Relaxed structures: P-3c1 Mg4Nb2O9(0001) on P63/mmc InSe(0001)

4 cells of Mg4Nb2O9(0001) on 7 of InSe(0001), with [2-1-10] along [5-4-10]; the film is strained by +3.6% and +3.6% in the plane and −1.9% along its normal. The learned potential PET-MAD placed the film on the substrate, for up to three pairs of terminations. DFT then relaxed up to 6 Å on each side of the interface, with the rest of the substrate held and the rest of the film rigid, and the same atoms of each slab alone.

The interface (42 In, 48 Mg, 24 Nb, 108 O and 42 Se atoms), relaxed in r2SCAN+rVV10:
264
Lattice="-2.0128 10.4589 0 -8.0513 -6.9726 0 0 0 57.6" pbc="T T F"
Se -8.045 -4.643 6.976
Se -6.032 -1.156 6.976
Se -2.006 -1.156 6.976
Se -8.045 2.33 6.976
Se -4.019 2.33 6.976
Se -6.032 5.816 6.976
Se -2.006 5.816 6.976
In -8.045 -2.317 8.245
In -4.02 -2.317 8.245
In -6.033 1.17 8.245
In -2.007 1.17 8.245
In -8.045 4.656 8.245
In -4.02 4.656 8.245
In -2.007 8.142 8.245
In -8.051 -2.324 11.043
In -4.026 -2.324 11.043
In -6.038 1.162 11.043
In -2.013 1.162 11.043
In -8.051 4.648 11.043
In -4.026 4.648 11.043
In -2.013 8.135 11.043
Se -8.051 -4.648 12.31
Se -6.038 -1.162 12.31
Se -2.013 -1.162 12.31
Se -8.051 2.324 12.31
Se -4.026 2.324 12.31
Se -6.038 5.811 12.31
Se -2.013 5.811 12.31
Se -8.051 -2.324 15.439
Se -4.026 -2.324 15.439
Se -6.038 1.162 15.439
Se -2.013 1.162 15.439
Se -8.051 4.648 15.439
Se -4.026 4.648 15.439
Se -2.013 8.135 15.439
In -8.051 -4.648 16.707
In -6.038 -1.162 16.707
In -2.013 -1.162 16.707
In -8.051 2.324 16.707
In -4.026 2.324 16.707
In -6.038 5.811 16.707
In -2.013 5.811 16.707
In -8.051 -4.648 19.498
In -6.038 -1.162 19.498
In -2.013 -1.162 19.498
In -8.051 2.324 19.498
In -4.026 2.324 19.498
In -6.038 5.811 19.498
In -2.013 5.811 19.498
Se -8.051 -2.324 20.766
Se -4.026 -2.324 20.766
Se -6.038 1.162 20.766
Se -2.013 1.162 20.766
Se -8.051 4.648 20.766
Se -4.026 4.648 20.766
Se -2.013 8.135 20.766
Se -8.051 -4.648 23.895
Se -6.038 -1.162 23.895
Se -2.013 -1.162 23.895
Se -8.051 2.324 23.895
Se -4.026 2.324 23.895
Se -6.038 5.811 23.895
Se -2.013 5.811 23.895
In -8.052 -2.323 25.174
In -4.028 -2.318 25.153
In -6.046 1.161 25.159
In -2.007 1.162 25.156
In -4.021 4.644 25.161
In -8.05 4.655 25.16
In -2.017 8.129 25.156
In -4.058 -2.253 27.929
In -1.957 1.151 27.935
In -2.062 8.085 27.934
In -8.06 -2.317 27.966
In -6.077 1.094 27.952
In -8.113 4.705 27.952
In -3.954 4.67 27.956
Se -4.031 2.271 29.149
Se -6.002 5.849 29.145
Se -2.021 -1.161 29.196
Se -8.116 2.352 29.158
Se -8.073 -4.621 29.267
Se -6.058 -1.178 29.272
Se -1.995 5.813 29.278
Mg -4.117 1.25 31.871
Mg -9.141 2.922 31.888
Mg -5.179 6.429 31.866
O -7.504 -5.697 32.246
O -6.379 -2.909 32.243
O -3.482 -2.176 32.233
O -8.501 -0.412 32.243
O -5.525 0.007 32.24
O -2.357 0.59 32.236
O -1.552 3.467 32.241
O -3.397 5.836 32.236
O -2.536 8.694 32.241
O -7.364 2.352 32.295
O -4.515 3.075 32.285
O -6.568 5.183 32.288
Mg -8.164 -2.276 32.803
Nb -6.16 -4.605 32.988
Nb -2.124 -1.117 33.001
Nb -7.139 0.623 32.988
Nb -3.13 4.129 32.984
Mg -5.124 -1.706 33.535
Mg -1.136 1.78 33.537
Mg -2.121 7.042 33.537
Mg -6.148 3.536 33.566
O -7.644 -3.99 34.421
O -6.933 -0.969 34.421
O -1.853 5.106 34.418
O -4.991 -3.612 34.513
O -3.569 -0.621 34.497
O -0.973 -0.109 34.499
O -8.589 1.139 34.514
O -5.99 1.59 34.526
O -2.855 2.619 34.512
O -7.912 4.371 34.526
O -4.542 4.646 34.523
O -3.841 7.845 34.499
Mg -4.128 1.185 35.323
Mg -9.193 2.959 35.325
Mg -5.126 6.459 35.323
Mg -8.162 -2.276 35.488
Nb -6.125 -4.605 35.989
Nb -2.123 -1.113 35.997
Nb -7.163 0.654 35.988
Nb -3.147 4.097 35.987
O -7.38 -5.852 36.777
O -6.62 -2.909 36.778
O -3.354 -2.365 36.777
O -8.386 -0.622 36.777
O -5.455 0.19 36.777
O -2.594 0.577 36.778
O -7.626 2.321 36.778
O -4.361 2.864 36.777
O -1.429 3.676 36.777
O -6.461 5.42 36.777
O -3.6 5.807 36.778
O -2.436 8.906 36.777
Mg -5.143 -1.695 37.681
Mg -1.117 1.792 37.681
Mg -6.149 3.535 37.681
Mg -2.124 7.021 37.681
Mg -8.162 -2.275 38.18
Mg -4.136 1.211 38.18
Mg -9.168 2.954 38.18
Mg -5.143 6.44 38.18
O -7.848 -4.16 39.083
O -4.918 -3.347 39.082
O -6.685 -1.063 39.083
O -3.822 -0.674 39.083
O -0.892 0.139 39.082
O -8.854 1.069 39.083
O -5.924 1.883 39.082
O -2.66 2.423 39.083
O -7.692 4.167 39.083
O -4.829 4.556 39.083
O -1.898 5.369 39.082
O -3.666 7.653 39.083
Nb -6.148 -4.6 39.844
Nb -2.122 -1.113 39.844
Nb -7.154 0.63 39.844
Nb -3.129 4.116 39.844
Mg -5.14 -1.695 40.58
Mg -1.115 1.791 40.58
Mg -6.147 3.534 40.58
Mg -2.121 7.021 40.58
O -7.294 -5.597 41.348
O -6.436 -3.108 41.349
O -3.268 -2.111 41.348
O -8.301 -0.367 41.348
O -5.719 0.134 41.349
O -2.41 0.378 41.349
O -7.442 2.121 41.349
O -4.275 3.119 41.348
O -1.693 3.621 41.349
O -6.725 5.364 41.349
O -3.417 5.608 41.349
O -2.7 8.85 41.349
Mg -8.161 -2.276 42.119
Mg -4.135 1.21 42.119
Mg -9.167 2.953 42.119
Mg -5.141 6.44 42.119
Nb -6.148 -4.6 42.854
Nb -2.122 -1.113 42.854
Nb -7.154 0.63 42.854
Nb -3.128 4.116 42.854
O -7.756 -3.895 43.615
O -4.732 -3.561 43.615
O -6.963 -1.115 43.616
O -3.73 -0.409 43.615
O -0.707 -0.075 43.615
O -8.762 1.334 43.615
O -5.739 1.668 43.615
O -2.937 2.371 43.616
O -7.969 4.114 43.616
O -4.737 4.821 43.615
O -1.713 5.155 43.615
O -3.944 7.6 43.616
Mg -5.142 -1.695 44.52
Mg -1.117 1.791 44.52
Mg -6.149 3.534 44.52
Mg -2.123 7.02 44.52
Mg -8.161 -2.276 45.018
Mg -4.135 1.21 45.018
Mg -9.167 2.953 45.018
Mg -5.142 6.44 45.018
O -7.563 -5.638 45.922
O -6.34 -2.853 45.922
O -3.538 -2.152 45.922
O -8.57 -0.409 45.922
O -5.549 -0.077 45.921
O -2.314 0.633 45.922
O -7.347 2.376 45.922
O -4.544 3.077 45.922
O -1.523 3.41 45.921
O -6.555 5.153 45.921
O -3.321 5.862 45.922
O -2.529 8.639 45.921
Nb -6.149 -4.6 46.705
Nb -2.123 -1.113 46.705
Nb -7.155 0.63 46.705
Nb -3.13 4.116 46.705
Mg -5.144 -1.695 47.34
Mg -1.118 1.791 47.34
Mg -6.15 3.534 47.34
Mg -2.124 7.021 47.34
O -7.61 -4.123 48.204
O -5.007 -3.576 48.206
O -6.841 -0.874 48.203
O -3.584 -0.637 48.204
O -0.982 -0.09 48.206
O -8.616 1.106 48.204
O -6.014 1.654 48.206
O -2.816 2.612 48.203
O -7.848 4.355 48.203
O -4.59 4.592 48.204
O -1.988 5.14 48.206
O -3.822 7.841 48.203
Mg -8.162 -2.281 49.121
Mg -4.137 1.206 49.121
Mg -9.169 2.949 49.121
Mg -5.143 6.435 49.121
Nb -6.149 -4.605 49.707
Nb -2.124 -1.119 49.707
Nb -7.156 0.624 49.707
Nb -3.13 4.111 49.707
O -7.377 -5.819 50.445
O -3.352 -2.333 50.445
O -8.384 -0.59 50.445
O -5.491 0.167 50.446
O -4.358 2.896 50.445
O -1.465 3.654 50.446
O -6.497 5.397 50.446
O -2.471 8.883 50.446
O -6.587 -2.936 50.451
O -2.562 0.55 50.451
O -7.594 2.293 50.451
O -3.568 5.78 50.451
Mg -5.143 -1.701 50.577
Mg -1.118 1.785 50.577
Mg -6.15 3.529 50.577
Mg -2.124 7.015 50.577

The strained slab of P-3c1 Mg4Nb2O9(0001) alone (48 Mg, 24 Nb and 108 O atoms), relaxed in r2SCAN+rVV10:
180
Lattice="-2.0128 10.4589 0 -8.0513 -6.9726 0 0 0 32" pbc="T T F"
Mg -4.148 1.222 6.749
Mg -8.181 -2.27 6.752
Mg -5.153 6.442 6.751
O -7.537 -5.627 6.943
O -6.387 -2.875 6.924
O -3.513 -2.161 6.923
O -8.535 -0.413 6.929
O -5.569 -0.029 6.923
O -2.363 0.6 6.929
O -7.377 2.342 6.943
O -4.511 3.079 6.925
O -1.557 3.46 6.926
O -6.584 5.207 6.929
O -3.364 5.828 6.926
O -2.569 8.678 6.943
Mg -9.182 2.96 7.112
Nb -6.165 -4.586 7.665
Nb -2.144 -1.112 7.665
Nb -7.162 0.633 7.665
Nb -3.144 4.122 7.678
Mg -5.156 -1.688 8.228
Mg -1.132 1.803 8.234
Mg -6.158 3.54 8.234
Mg -2.141 7.024 8.234
O -0.924 -0.125 9.149
O -8.625 1.194 9.149
O -7.931 4.324 9.149
O -7.604 -4.063 9.179
O -4.989 -3.613 9.177
O -6.905 -0.871 9.176
O -3.572 -0.582 9.177
O -5.988 1.619 9.179
O -2.87 2.609 9.175
O -4.589 4.642 9.175
O -1.968 5.114 9.175
O -3.888 7.837 9.179
Mg -8.18 -2.266 10.032
Mg -4.142 1.219 10.031
Mg -5.156 6.439 10.032
Mg -9.181 2.959 10.089
Nb -6.164 -4.588 10.661
Nb -2.139 -1.114 10.661
Nb -7.159 0.635 10.661
Nb -3.141 4.121 10.669
O -7.391 -5.846 11.451
O -6.631 -2.903 11.452
O -3.366 -2.36 11.451
O -8.398 -0.617 11.451
O -5.466 0.196 11.452
O -2.605 0.583 11.452
O -7.637 2.326 11.452
O -4.372 2.869 11.451
O -1.441 3.682 11.452
O -6.473 5.425 11.452
O -3.612 5.812 11.452
O -2.447 8.911 11.452
Mg -5.154 -1.689 12.355
Mg -1.129 1.797 12.355
Mg -6.161 3.54 12.355
Mg -2.135 7.026 12.355
Mg -8.174 -2.27 12.854
Mg -4.148 1.217 12.854
Mg -9.18 2.96 12.854
Mg -5.154 6.446 12.854
O -7.859 -4.155 13.757
O -4.929 -3.341 13.756
O -6.697 -1.057 13.757
O -3.834 -0.668 13.757
O -0.903 0.145 13.756
O -8.866 1.075 13.757
O -5.936 1.888 13.756
O -2.671 2.429 13.757
O -7.703 4.172 13.757
O -4.84 4.561 13.757
O -1.91 5.374 13.756
O -3.678 7.658 13.757
Nb -6.16 -4.594 14.518
Nb -2.134 -1.108 14.518
Nb -7.166 0.635 14.518
Nb -3.14 4.122 14.518
Mg -5.152 -1.69 15.255
Mg -1.126 1.797 15.255
Mg -6.158 3.54 15.255
Mg -2.133 7.026 15.255
O -7.306 -5.591 16.023
O -6.447 -3.102 16.023
O -3.28 -2.105 16.023
O -8.312 -0.362 16.023
O -5.73 0.14 16.023
O -2.422 0.384 16.023
O -7.454 2.127 16.023
O -4.287 3.125 16.023
O -1.705 3.626 16.023
O -6.737 5.369 16.023
O -3.428 5.613 16.023
O -2.711 8.855 16.023
Mg -8.172 -2.27 16.793
Mg -4.146 1.216 16.793
Mg -9.179 2.959 16.793
Mg -5.153 6.445 16.793
Nb -6.159 -4.594 17.528
Nb -2.134 -1.108 17.528
Nb -7.166 0.635 17.528
Nb -3.14 4.121 17.528
O -7.768 -3.89 18.29
O -4.744 -3.556 18.29
O -6.974 -1.11 18.29
O -3.742 -0.403 18.29
O -0.718 -0.069 18.29
O -8.774 1.34 18.29
O -5.75 1.674 18.29
O -2.949 2.376 18.29
O -7.981 4.12 18.29
O -4.748 4.826 18.29
O -1.725 5.16 18.29
O -3.955 7.606 18.29
Mg -5.154 -1.69 19.194
Mg -1.128 1.796 19.194
Mg -6.16 3.54 19.194
Mg -2.135 7.026 19.194
Mg -8.172 -2.27 19.692
Mg -4.147 1.216 19.692
Mg -9.179 2.959 19.692
Mg -5.153 6.445 19.692
O -7.575 -5.633 20.596
O -6.352 -2.848 20.596
O -3.549 -2.147 20.596
O -8.581 -0.404 20.596
O -5.56 -0.071 20.595
O -2.326 0.638 20.596
O -7.358 2.381 20.596
O -4.555 3.083 20.596
O -1.534 3.415 20.595
O -6.566 5.158 20.595
O -3.333 5.868 20.596
O -2.541 8.645 20.595
Nb -6.16 -4.594 21.379
Nb -2.135 -1.108 21.379
Nb -7.167 0.635 21.379
Nb -3.141 4.122 21.379
Mg -5.155 -1.689 22.014
Mg -1.129 1.797 22.014
Mg -6.162 3.54 22.014
Mg -2.136 7.026 22.014
O -7.621 -4.118 22.878
O -5.019 -3.57 22.88
O -6.853 -0.869 22.877
O -3.596 -0.632 22.878
O -0.993 -0.084 22.88
O -8.628 1.112 22.878
O -6.025 1.659 22.88
O -2.827 2.617 22.877
O -7.859 4.36 22.877
O -4.602 4.598 22.878
O -2 5.145 22.88
O -3.833 7.847 22.877
Mg -8.174 -2.275 23.795
Mg -4.148 1.211 23.795
Mg -9.18 2.954 23.795
Mg -5.155 6.441 23.795
Nb -6.161 -4.599 24.381
Nb -2.135 -1.113 24.381
Nb -7.167 0.63 24.381
Nb -3.142 4.116 24.381
O -7.389 -5.814 25.119
O -6.599 -2.931 25.125
O -3.363 -2.327 25.119
O -8.395 -0.584 25.119
O -5.502 0.173 25.12
O -2.573 0.556 25.125
O -7.605 2.299 25.125
O -4.37 2.902 25.119
O -1.476 3.659 25.12
O -6.508 5.402 25.12
O -3.58 5.785 25.125
O -2.483 8.888 25.12
Mg -5.155 -1.695 25.251
Mg -1.129 1.791 25.251
Mg -6.161 3.534 25.251
Mg -2.135 7.02 25.251
